Relaxed structures from a DFT study of one Bi atom on free-standing graphene with a six-atom hole (one ring)

They can include metastable forms and reference structures, such as a clean host or a free molecule. Learned potentials proposed many of the starting structures, and made any amorphous part.

A slab (BiC66, net moment 1 μB), relaxed in r2SCAN+rVV10:
67
Lattice="14.7285 0 0 -7.3642 12.7552 0 0 0 14" pbc="T T F"
C 7.362 7.059 6.649
C 6.136 7.762 6.634
C 8.587 7.762 6.64
C -3.679 9.197 6.645
C 3.673 9.197 6.633
C 6.139 9.184 6.608
C 8.584 9.184 6.616
C 7.361 9.804 6.6
C -4.912 9.902 6.622
C 2.457 9.917 6.644
C 4.906 9.901 6.611
C -4.847 11.27 6.623
C 2.461 11.331 6.65
C 4.84 11.269 6.612
C 3.705 12.037 6.643
C 3.615 0.718 6.692
C 6.122 0.701 6.682
C 8.602 0.701 6.68
C 11.109 0.718 6.689
C 2.397 1.418 6.714
C 4.875 1.408 6.702
C 7.362 1.401 6.686
C 9.849 1.408 6.7
C 12.327 1.418 6.717
C 4.891 2.819 6.71
C 7.362 2.821 6.692
C 9.832 2.819 6.713
C 3.666 3.526 6.741
C 6.132 3.525 6.695
C 8.592 3.525 6.698
C 11.057 3.526 6.746
C 3.673 4.949 6.725
C 6.134 4.937 6.687
C 8.589 4.937 6.69
C 11.05 4.949 6.733
C 4.901 5.65 6.689
C 7.362 5.639 6.674
C 9.822 5.65 6.696
C -2.46 5.672 6.729
C 2.455 5.671 6.721
C -2.459 7.082 6.691
C -0.003 7.097 6.709
C 2.454 7.082 6.682
C 4.902 7.063 6.656
C 9.821 7.063 6.665
C -3.685 7.779 6.664
C -1.229 7.799 6.687
C 1.224 7.799 6.681
C 3.679 7.779 6.653
C -1.228 9.21 6.665
C 1.223 9.21 6.66
C -2.463 9.917 6.654
C -0.003 9.917 6.661
C -2.466 11.331 6.658
C -0.003 11.339 6.663
C -3.71 12.038 6.651
C -1.234 12.043 6.669
C 1.229 12.043 6.665
C 2.432 2.815 6.785
C 12.291 2.815 6.788
C -1.228 4.976 6.784
C 1.222 4.976 6.78
C -0.003 5.682 6.767
C -1.216 3.571 6.878
C 1.211 3.57 6.875
C -0.002 2.912 7.021
Bi -0.006 0.772 7.4

A slab (BiC66, net moment 1 μB), relaxed in r2SCAN+rVV10:
67
Lattice="14.7285 0 0 -7.3642 12.7552 0 0 0 14" pbc="T T F"
Bi 6.685 12.372 6.605
C 4.834 11.3 6.988
C 4.87 9.92 7.132
C 3.657 12.022 7.136
C 11.065 0.702 7.226
C 3.659 9.207 7.226
C 6.135 9.24 7.221
C 2.435 9.915 7.242
C 2.434 11.329 7.231
C 6.151 0.716 7.347
C 8.596 0.709 7.285
C 7.375 1.422 7.319
C 9.832 1.415 7.27
C 12.293 1.369 7.291
C 7.376 2.846 7.321
C 9.832 2.829 7.299
C 12.29 2.774 7.313
C -1.215 3.527 7.35
C 11.062 3.52 7.305
C 6.154 3.559 7.331
C 8.6 3.551 7.313
C -1.226 4.957 7.343
C 3.691 4.977 7.338
C 6.148 4.973 7.316
C 8.595 4.968 7.314
C 11.051 4.954 7.322
C -2.458 5.668 7.332
C -0.003 5.668 7.347
C 2.46 5.678 7.339
C 4.915 5.685 7.31
C 7.37 5.681 7.309
C 9.824 5.678 7.318
C -2.464 7.087 7.336
C -0.008 7.09 7.336
C 2.451 7.088 7.315
C 4.907 7.098 7.276
C 7.361 7.108 7.294
C 9.811 7.102 7.32
C -3.69 7.801 7.332
C -1.233 7.797 7.338
C 1.215 7.795 7.317
C 3.673 7.792 7.28
C 6.136 7.815 7.263
C 8.575 7.828 7.302
C -3.689 9.224 7.345
C -1.233 9.212 7.339
C 1.209 9.208 7.297
C 8.543 9.264 7.312
C -0.012 9.919 7.322
C 7.327 9.969 7.291
C -0.006 11.343 7.323
C 1.215 12.049 7.288
C -1.222 12.055 7.348
C 3.695 0.728 7.387
C 4.928 1.436 7.366
C 2.547 1.476 7.395
C 2.473 2.845 7.382
C 4.924 2.849 7.353
C 0.018 2.927 7.376
C 1.235 3.554 7.376
C 3.703 3.559 7.36
C 1.229 4.975 7.355
C -4.923 9.948 7.351
C -2.463 9.928 7.352
C -4.826 11.316 7.379
C -2.447 11.341 7.363
C -3.674 12.057 7.382

A slab (BiC66, net moment 1 μB), relaxed in r2SCAN+rVV10:
67
Lattice="14.7285 0 0 -7.3642 12.7552 0 0 0 14" pbc="T T F"
C 3.655 0.714 6.636
C 11.071 0.714 6.635
C 4.9 1.42 6.646
C 9.827 1.42 6.646
C 2.52 1.482 6.61
C 12.207 1.482 6.611
C 12.272 2.85 6.622
C -0.001 2.947 6.608
C 2.455 2.85 6.62
C -1.224 3.567 6.625
C 1.222 3.567 6.623
C 3.688 3.555 6.647
C 11.039 3.554 6.649
C 6.132 0.708 6.656
C 8.595 0.708 6.656
C 7.363 1.412 6.655
C 4.904 2.834 6.651
C 7.363 2.834 6.664
C 9.823 2.834 6.652
C 6.138 3.541 6.67
C 8.589 3.541 6.672
C -1.226 4.989 6.659
C 1.224 4.99 6.657
C 3.682 4.972 6.676
C 6.137 4.952 6.702
C 8.59 4.952 6.704
C 11.045 4.972 6.679
C -2.461 5.688 6.684
C -0.001 5.692 6.672
C 2.459 5.688 6.681
C 4.907 5.669 6.707
C 7.363 5.654 6.732
C 9.82 5.669 6.71
C -2.462 7.101 6.716
C -0.001 7.112 6.696
C 2.46 7.102 6.712
C 4.906 7.079 6.745
C 9.821 7.079 6.75
C -1.229 7.814 6.708
C 1.227 7.814 6.706
C 3.688 7.802 6.745
C -1.231 9.227 6.706
C 1.229 9.227 6.703
C -2.472 9.932 6.716
C -0.001 9.93 6.694
C 2.47 9.932 6.712
C -4.967 11.333 6.714
C -2.489 11.343 6.694
C -0.001 11.35 6.677
C 2.486 11.343 6.691
C 4.965 11.333 6.706
C -3.749 12.033 6.681
C 3.746 12.033 6.677
C -1.241 12.05 6.67
C 1.239 12.05 6.669
C 7.363 7.069 6.79
C -3.69 7.802 6.75
C 6.138 7.775 6.801
C 8.589 7.775 6.804
C -3.696 9.225 6.755
C 3.694 9.225 6.75
C -4.931 9.936 6.794
C 4.929 9.937 6.788
C 6.15 9.181 6.887
C 8.577 9.181 6.89
C 7.363 9.841 7.029
Bi 7.367 11.983 7.392
